Relaxed point defects in RuSi (Pm-3m)

Each is one defect in a periodic cell, named by the atoms that it adds and removes. Nearby atoms may have rearranged, and its site needn't be the most stable one. Unless it was free, the lattice is the bulk crystal's, which may come from another functional.

Zn in place of one Si atom (Ru32Si31Zn), relaxed in r2SCAN:
64
Lattice="5.8268 -5.8268 -5.8268 5.8268 5.8268 -5.8268 5.8268 5.8268 5.8268" pbc="T T T"
Si 7.287 -1.451 -7.286
Si 7.287 1.459 -7.282
Si 10.197 1.459 -7.278
Ru 5.833 0.009 -5.823
Ru 8.741 0.009 -5.823
Ru 5.833 2.908 -5.823
Ru 8.741 2.908 -5.823
Ru 11.66 2.913 -5.818
Si 4.411 -4.368 -4.369
Si 4.37 -1.451 -4.369
Si 7.287 -1.491 -4.369
Si 4.374 1.459 -4.369
Si 7.287 1.459 -4.369
Si 10.201 1.459 -4.369
Si 4.37 4.369 -4.369
Si 7.287 4.409 -4.369
Si 10.205 4.369 -4.369
Si 13.114 4.372 -4.369
Ru 5.797 -2.877 -2.878
Ru 5.833 0.009 -2.915
Ru 8.741 0.009 -2.915
Ru 5.833 2.908 -2.915
Ru 8.742 2.908 -2.914
Ru 11.66 2.913 -2.919
Ru 5.797 5.795 -2.878
Ru 8.778 5.795 -2.878
Ru 11.665 5.831 -2.915
Ru 14.564 5.832 -2.915
Si 1.461 -1.458 -1.459
Si 4.374 -1.454 -1.455
Si 7.287 -1.451 -1.452
Si 4.378 1.459 -1.459
Si 7.287 1.459 -1.455
Si 10.197 1.459 -1.459
Si 4.374 4.372 -1.455
Si 7.287 4.369 -1.452
Si 10.201 4.372 -1.455
Si 7.287 7.286 -1.492
Si 10.204 7.286 -1.452
Si 1.461 1.459 -1.418
Ru 2.951 -0.032 -0.033
Ru 5.838 0.005 0.004
Ru 8.737 0.005 0.004
Ru 2.951 2.95 -0.033
Ru 5.838 2.913 0.004
Ru 8.737 2.913 0.004
Ru 11.623 2.95 -0.033
Ru 5.833 5.831 0.009
Ru 8.741 5.831 0.009
Ru 8.741 8.74 0.009
Zn 1.461 1.459 1.458
Si 4.337 1.459 1.458
Si 7.287 1.459 1.458
Si 4.378 4.376 1.458
Si 7.287 4.372 1.458
Si 7.287 7.286 1.458
Ru 2.951 2.95 2.949
Ru 5.838 2.913 2.912
Ru 8.737 2.913 2.912
Ru 5.833 5.831 2.908
Ru 8.741 5.832 2.907
Ru 8.741 8.74 2.907
Si 4.374 4.372 4.371
Ru 5.797 5.795 5.794

Au in place of one Ru atom (AuRu31Si32), relaxed in r2SCAN:
64
Lattice="5.8268 -5.8268 -5.8268 5.8268 5.8268 -5.8268 5.8268 5.8268 5.8268" pbc="T T T"
Ru 8.746 0 -8.746
Si 7.279 -1.451 -7.279
Si 7.279 1.451 -7.279
Si 10.201 1.452 -7.277
Ru 5.827 -2.923 -5.827
Ru 5.827 0 -5.827
Ru 8.74 0 -5.827
Ru 5.827 2.923 -5.827
Ru 8.735 2.919 -5.827
Ru 11.654 2.913 -5.827
Si 4.374 -1.451 -4.374
Si 7.279 -1.451 -4.374
Si 4.374 1.451 -4.374
Si 7.279 1.451 -4.374
Si 10.201 1.452 -4.376
Si 10.203 4.374 -4.374
Si 13.104 4.374 -4.374
Si 4.316 -4.316 -4.316
Si 4.316 4.316 -4.316
Si 7.338 4.316 -4.316
Ru 2.913 -2.913 -2.913
Ru 5.827 -2.919 -2.919
Ru 2.908 0 -2.908
Ru 5.827 0 -2.913
Ru 8.746 0 -2.908
Ru 2.913 2.913 -2.913
Ru 5.827 2.919 -2.919
Ru 8.74 2.913 -2.913
Ru 11.654 2.908 -2.908
Ru 5.827 5.827 -2.923
Ru 8.735 5.827 -2.919
Ru 11.654 5.827 -2.913
Si 1.511 -1.511 -1.511
Si 4.376 -1.452 -1.452
Si 7.277 -1.452 -1.452
Si 1.511 1.511 -1.511
Si 4.376 1.452 -1.452
Si 7.277 1.452 -1.452
Si 10.143 1.511 -1.511
Si 4.374 4.374 -1.451
Si 7.279 4.374 -1.451
Si 10.201 4.376 -1.452
Si 7.279 7.279 -1.451
Si 10.201 7.277 -1.452
Au 0 0 0
Ru 2.903 0 0
Ru 5.827 0 0
Ru 8.75 0 0
Ru 2.908 2.908 0
Ru 5.827 2.913 0
Ru 8.746 2.908 0
Ru 5.827 5.827 0
Ru 8.74 5.827 0
Ru 8.746 8.746 0
Si 1.511 1.511 1.511
Si 4.376 1.452 1.452
Si 7.277 1.452 1.452
Si 4.374 4.374 1.451
Si 7.279 4.374 1.451
Si 7.279 7.279 1.451
Ru 2.913 2.913 2.913
Ru 5.827 2.919 2.919
Ru 5.827 5.827 2.923
Si 4.316 4.316 4.316

Au in place of one Si atom (AuRu32Si31), relaxed in r2SCAN:
64
Lattice="5.8268 -5.8268 -5.8268 5.8268 5.8268 -5.8268 5.8268 5.8268 5.8268" pbc="T T T"
Si 7.283 1.457 -7.283
Si 10.185 1.457 -7.272
Ru 5.831 0.015 -5.823
Ru 8.736 0.015 -5.823
Ru 5.831 2.898 -5.823
Ru 8.736 2.898 -5.823
Ru 11.657 2.909 -5.812
Si 4.38 -4.37 -4.37
Si 7.283 -1.466 -4.37
Si 4.37 1.457 -4.37
Si 7.283 1.457 -4.37
Si 10.197 1.457 -4.37
Si 7.283 4.38 -4.37
Si 10.209 4.358 -4.37
Si 13.11 4.37 -4.37
Ru 5.831 0.015 -2.917
Ru 8.736 0.015 -2.917
Ru 5.831 2.898 -2.917
Ru 8.736 2.898 -2.917
Ru 11.657 2.909 -2.928
Ru 11.668 5.831 -2.917
Ru 14.552 5.831 -2.917
Ru 5.762 -2.848 -2.848
Ru 5.762 5.762 -2.848
Ru 8.805 5.762 -2.848
Si 4.37 -1.457 -1.457
Si 4.382 1.457 -1.469
Si 7.283 1.457 -1.457
Si 10.185 1.457 -1.469
Si 4.37 4.37 -1.457
Si 10.197 4.37 -1.457
Si 13.11 4.382 -1.469
Si 7.283 7.283 -1.466
Si 7.283 -1.445 -1.445
Si 1.457 1.457 -1.447
Si 7.283 4.358 -1.445
Si 10.209 7.283 -1.445
Ru 2.978 -0.065 -0.065
Ru 2.978 2.978 -0.065
Ru 11.589 2.978 -0.065
Ru 5.842 0.004 0.004
Ru 8.725 0.004 0.004
Ru 5.842 2.909 0.004
Ru 8.725 2.909 0.004
Ru 5.831 5.831 0.015
Ru 8.736 5.831 0.015
Ru 8.736 8.736 0.015
Au 1.457 1.457 1.457
Si 4.36 1.457 1.457
Si 7.283 1.457 1.457
Si 4.382 4.382 1.457
Si 7.283 4.37 1.457
Si 10.185 4.382 1.457
Si 7.283 7.283 1.457
Si 10.185 10.185 1.457
Ru 5.842 2.909 2.909
Ru 8.725 2.909 2.909
Ru 5.831 5.831 2.898
Ru 8.736 5.831 2.898
Ru 8.736 8.736 2.898
Ru 2.978 2.978 2.978
Si 4.37 4.37 4.37
Si 7.283 4.358 4.358
Ru 5.762 5.762 5.762

Ta in place of one Ru atom (Ru31Si32Ta), relaxed in r2SCAN:
64
Lattice="5.8268 -5.8268 -5.8268 5.8268 5.8268 -5.8268 5.8268 5.8268 5.8268" pbc="T T T"
Ru 8.727 0.002 -8.722
Si 7.279 -1.453 -7.273
Si 7.279 1.457 -7.274
Si 10.209 1.45 -7.28
Ru 5.831 -2.837 -5.825
Ru 5.831 0.002 -5.825
Ru 8.744 0.002 -5.825
Ru 5.831 2.842 -5.825
Ru 8.761 2.899 -5.825
Ru 11.657 2.916 -5.825
Si 4.356 -4.35 -4.351
Si 4.383 -1.453 -4.377
Si 7.279 -1.453 -4.377
Si 4.382 1.457 -4.377
Si 7.279 1.457 -4.377
Si 10.209 1.451 -4.37
Si 4.356 4.354 -4.351
Si 7.305 4.354 -4.351
Si 10.202 4.381 -4.377
Si 13.112 4.381 -4.377
Ru 2.917 -2.911 -2.912
Ru 5.831 -2.894 -2.895
Ru 2.934 0.002 -2.929
Ru 5.831 0.002 -2.912
Ru 8.727 0.002 -2.929
Ru 2.917 2.916 -2.912
Ru 5.831 2.899 -2.895
Ru 8.744 2.916 -2.912
Ru 11.658 2.933 -2.929
Ru 8.761 5.829 -2.895
Ru 11.658 5.829 -2.912
Ru 5.831 5.829 -2.838
Si 1.478 -1.472 -1.473
Si 1.478 1.477 -1.473
Si 10.183 1.476 -1.473
Si 4.383 4.381 -1.454
Si 7.279 4.381 -1.453
Si 7.279 7.277 -1.454
Si 4.376 -1.446 -1.447
Si 7.286 -1.446 -1.447
Si 4.376 1.45 -1.447
Si 7.286 1.45 -1.447
Si 10.209 4.374 -1.447
Si 10.209 7.284 -1.447
Ta 0.004 0.002 0.001
Ru 2.991 0.002 0.001
Ru 5.83 0.002 0.001
Ru 8.67 0.002 0.001
Ru 2.934 2.933 0.001
Ru 5.831 2.916 0.001
Ru 8.727 2.933 0.001
Ru 5.831 5.829 0.001
Ru 8.744 5.829 0.001
Ru 8.727 8.725 0.001
Si 4.376 1.45 1.45
Si 7.286 1.45 1.449
Si 1.478 1.476 1.476
Si 4.382 4.381 1.456
Si 7.279 4.381 1.457
Si 7.279 7.277 1.456
Ru 5.831 5.829 2.841
Ru 2.917 2.916 2.915
Ru 5.831 2.899 2.898
Si 4.356 4.354 4.354

Ta in place of one Si atom (Ru32Si31Ta), relaxed in r2SCAN:
64
Lattice="5.8268 -5.8268 -5.8268 5.8268 5.8268 -5.8268 5.8268 5.8268 5.8268" pbc="T T T"
Si 7.283 1.457 -7.283
Si 10.183 1.457 -7.269
Ru 5.829 0.003 -5.825
Ru 8.738 0.003 -5.825
Ru 5.829 2.91 -5.825
Ru 8.738 2.91 -5.825
Ru 11.655 2.912 -5.824
Si 7.283 -1.444 -4.37
Si 4.37 1.457 -4.37
Si 7.283 1.457 -4.37
Si 10.197 1.457 -4.37
Si 7.283 4.357 -4.37
Si 10.211 4.356 -4.37
Si 13.11 4.37 -4.37
Ru 5.793 -2.88 -2.88
Ru 5.829 0.003 -2.915
Ru 8.738 0.003 -2.915
Ru 5.829 2.91 -2.915
Ru 8.738 2.91 -2.915
Ru 11.655 2.912 -2.916
Ru 5.793 5.793 -2.88
Ru 8.773 5.793 -2.88
Ru 11.656 5.829 -2.915
Ru 14.564 5.829 -2.915
Si 4.37 -1.457 -1.457
Si 4.384 1.457 -1.471
Si 7.283 1.457 -1.457
Si 10.183 1.457 -1.471
Si 4.37 4.37 -1.457
Si 10.197 4.37 -1.457
Si 13.11 4.384 -1.471
Si 7.283 -1.443 -1.443
Si 7.283 4.356 -1.443
Si 7.283 7.283 -1.444
Si 10.211 7.283 -1.443
Ru 2.947 -0.033 -0.033
Ru 5.83 0.002 0.002
Ru 8.737 0.002 0.002
Ru 2.947 2.947 -0.033
Ru 5.83 2.912 0.002
Ru 8.737 2.912 0.002
Ru 11.62 2.947 -0.033
Ru 5.829 5.829 0.003
Ru 8.738 5.829 0.003
Ru 8.738 8.738 0.003
Ta 1.457 1.457 1.457
Si 4.383 1.457 1.457
Si 7.283 1.457 1.457
Si 10.184 1.457 1.457
Si 4.384 4.384 1.457
Si 7.283 4.37 1.457
Si 10.183 4.384 1.457
Si 7.283 7.283 1.457
Si 10.183 10.183 1.457
Ru 2.947 2.947 2.947
Ru 5.83 2.912 2.912
Ru 8.737 2.912 2.912
Ru 5.829 5.829 2.91
Ru 8.738 5.829 2.91
Ru 8.738 8.738 2.91
Si 4.37 4.37 4.37
Si 7.283 4.356 4.356
Si 7.283 7.283 4.357
Ru 5.793 5.793 5.793

V in place of one Ru atom (Ru31Si32V), relaxed in r2SCAN:
64
Lattice="5.8268 -5.8268 -5.8268 5.8268 5.8268 -5.8268 5.8268 5.8268 5.8268" pbc="T T T"
Ru 8.734 0.002 -8.729
Si 7.284 -1.456 -7.279
Si 7.284 1.46 -7.279
Si 10.204 1.456 -7.283
Ru 5.831 -2.86 -5.825
Ru 5.831 0.002 -5.825
Ru 8.744 0.002 -5.825
Ru 5.831 2.865 -5.825
Ru 8.754 2.906 -5.825
Ru 11.657 2.916 -5.825
Si 4.398 -4.392 -4.393
Si 4.377 -1.456 -4.372
Si 7.284 -1.456 -4.372
Si 4.377 1.46 -4.372
Si 7.284 1.46 -4.372
Si 10.204 1.456 -4.367
Si 4.398 4.396 -4.393
Si 7.263 4.396 -4.393
Si 10.199 4.375 -4.372
Si 13.115 4.375 -4.372
Ru 2.917 -2.911 -2.912
Ru 5.831 -2.901 -2.902
Ru 2.927 0.002 -2.922
Ru 5.831 0.002 -2.912
Ru 8.734 0.002 -2.922
Ru 2.917 2.916 -2.912
Ru 5.831 2.906 -2.902
Ru 8.744 2.916 -2.912
Ru 11.658 2.926 -2.922
Ru 5.831 5.829 -2.861
Ru 8.754 5.829 -2.902
Ru 11.657 5.829 -2.912
Si 4.373 -1.451 -1.452
Si 7.289 -1.451 -1.452
Si 4.373 1.456 -1.452
Si 7.289 1.456 -1.452
Si 4.377 4.375 -1.457
Si 7.284 4.375 -1.457
Si 10.204 4.371 -1.452
Si 7.284 7.282 -1.457
Si 10.204 7.287 -1.452
Si 1.436 -1.43 -1.431
Si 1.436 1.435 -1.431
Si 10.225 1.435 -1.431
V 0.004 0.002 0.001
Ru 2.968 0.002 0.001
Ru 5.831 0.002 0.001
Ru 8.693 0.002 0.001
Ru 2.927 2.926 0.001
Ru 5.831 2.916 0.001
Ru 8.734 2.926 0.001
Ru 5.831 5.829 0.001
Ru 8.744 5.829 0.001
Ru 8.734 8.732 0.001
Si 1.437 1.435 1.434
Si 4.373 1.456 1.455
Si 7.289 1.456 1.455
Si 4.377 4.375 1.459
Si 7.284 4.375 1.459
Si 7.284 7.283 1.459
Ru 2.917 2.916 2.915
Ru 5.831 2.906 2.905
Ru 5.831 5.829 2.864
Si 4.398 4.396 4.396

V in place of one Si atom (Ru32Si31V), relaxed in r2SCAN:
64
Lattice="5.8268 -5.8268 -5.8268 5.8268 5.8268 -5.8268 5.8268 5.8268 5.8268" pbc="T T T"
Si 7.283 1.457 -7.283
Si 10.186 1.457 -7.273
Ru 5.828 0 -5.825
Ru 8.738 0 -5.825
Ru 5.828 2.913 -5.825
Ru 8.738 2.913 -5.825
Ru 11.655 2.912 -5.826
Si 4.387 -4.37 -4.37
Si 7.283 -1.474 -4.37
Si 4.37 1.457 -4.37
Si 7.283 1.457 -4.37
Si 10.197 1.457 -4.37
Si 7.283 4.387 -4.37
Si 10.207 4.359 -4.37
Si 13.11 4.37 -4.37
Ru 5.813 -2.9 -2.9
Ru 5.828 0 -2.915
Ru 8.738 0 -2.915
Ru 5.828 2.913 -2.915
Ru 8.738 2.913 -2.915
Ru 11.655 2.912 -2.914
Ru 5.813 5.813 -2.9
Ru 8.754 5.813 -2.9
Ru 11.654 5.828 -2.915
Ru 14.567 5.828 -2.915
Si 4.37 -1.457 -1.457
Si 4.381 1.457 -1.467
Si 7.283 1.457 -1.457
Si 10.186 1.457 -1.467
Si 4.37 4.37 -1.457
Si 10.197 4.37 -1.457
Si 13.11 4.381 -1.467
Si 7.283 7.283 -1.474
Si 7.283 -1.446 -1.446
Si 1.457 1.457 -1.44
Si 7.283 4.359 -1.446
Si 10.207 7.283 -1.446
Ru 2.927 -0.013 -0.013
Ru 5.827 0.002 0.002
Ru 8.74 0.002 0.002
Ru 2.927 2.927 -0.013
Ru 5.827 2.912 0.002
Ru 8.74 2.912 0.002
Ru 11.64 2.927 -0.013
Ru 5.828 5.828 0
Ru 8.738 5.828 0
Ru 8.738 8.738 0
V 1.457 1.457 1.457
Si 4.353 1.457 1.457
Si 7.283 1.457 1.457
Si 4.381 4.381 1.457
Si 7.283 4.37 1.457
Si 10.186 4.381 1.457
Si 7.283 7.283 1.457
Si 10.186 10.186 1.457
Ru 2.927 2.927 2.927
Ru 5.827 2.912 2.912
Ru 8.74 2.912 2.912
Ru 5.828 5.828 2.913
Ru 8.738 5.828 2.913
Ru 8.738 8.738 2.913
Si 4.37 4.37 4.37
Si 7.283 4.359 4.359
Ru 5.813 5.813 5.813
